Relaxed point defects in FeGaAlSe4 (P222)

Each is one defect in a periodic cell, named by the atoms that it adds and removes. Nearby atoms may have rearranged, and its site needn't be the most stable one. Unless it was free, the lattice is the bulk crystal's, which may come from another functional.

One Ga vacancy (Al12Fe12Ga11Se48, net moment 1 μB), relaxed in r2SCAN:
83
Lattice="-10.9209 0 0 0 0 -11.4872 0 -16.2234 17.2309" pbc="T T T"
Ga -2.73 0 -8.636
Al -0.007 -2.663 -8.547
Se -6.869 -3.944 -7.171
Se -1.446 -4.008 -7.148
Se -9.584 -1.363 -7.101
Se -4.032 -1.431 -7.148
Fe 0 -0.025 -5.788
Se -9.485 -3.977 -4.353
Se -6.863 -1.41 -4.36
Se -1.421 -1.424 -4.352
Se -4.043 -3.987 -4.344
Ga -8.185 -5.407 -2.875
Ga -2.726 -5.417 -2.874
Al -10.903 -2.717 -2.882
Al -5.453 -2.718 -2.87
Ga -8.191 0 -2.864
Ga -2.73 0 -2.872
Se -6.88 -9.405 -1.41
Se -1.4 -9.385 -1.402
Se -9.499 -6.818 -1.399
Se -4.056 -6.825 -1.408
Se -6.892 -3.967 -1.406
Se -1.407 -3.981 -1.415
Se -9.522 -1.403 -1.4
Se -4.03 -1.427 -1.409
Fe -10.903 -5.382 0.018
Fe -5.461 -5.388 0.001
Fe -5.486 -0.069 0.049
Se -9.503 -9.4 1.393
Se -4.058 -9.392 1.403
Se -6.883 -6.812 1.404
Se -1.401 -6.834 1.395
Se -4.022 -3.999 1.406
Se -9.517 -3.938 1.433
Se -6.855 -1.355 1.412
Se -1.411 -1.417 1.397
Al -5.49 -2.657 2.785
Al -5.478 -13.506 2.862
Al -0.007 -13.506 2.874
Ga -8.196 -10.816 2.869
Ga -2.735 -10.806 2.869
Al -10.911 -8.111 2.865
Al -5.479 -8.11 2.873
Ga -8.193 -5.375 2.871
Ga -2.735 -5.433 2.867
Se -6.86 -14.82 4.343
Se -1.43 -14.797 4.334
Se -9.489 -12.257 4.338
Se -4.053 -12.243 4.329
Se -6.882 -9.405 4.345
Se -1.404 -9.399 4.336
Se -9.501 -6.819 4.334
Se -4.061 -6.838 4.342
Fe 0 -10.836 5.745
Fe -5.477 -5.389 5.721
Fe -0.001 -5.4 5.736
Fe -10.896 -16.155 5.793
Fe -5.479 -10.842 5.761
Se -4.049 -14.807 7.14
Se -1.439 -12.224 7.15
Se -9.498 -9.412 7.147
Se -4.059 -9.389 7.138
Se -6.878 -6.823 7.137
Se -1.402 -6.832 7.147
Se -9.527 -14.868 7.155
Se -6.865 -12.286 7.176
Al -10.892 -13.567 8.529
Ga -8.188 -10.848 8.615
Ga -2.726 -10.791 8.61
Al -10.902 -8.114 8.617
Al -5.47 -8.113 8.608
Al -5.454 -13.56 8.684
Se -6.798 -14.86 10.13
Se -1.428 -14.792 10.083
Se -9.512 -12.279 10.059
Se -4.015 -12.215 10.083
Fe -5.46 -16.198 11.443
Fe -10.904 -10.834 11.465
Fe -5.46 -10.824 11.48
Se -9.518 -14.813 12.871
Se -4.04 -14.8 12.878
Se -6.897 -12.246 12.878
Se -1.417 -12.237 12.887
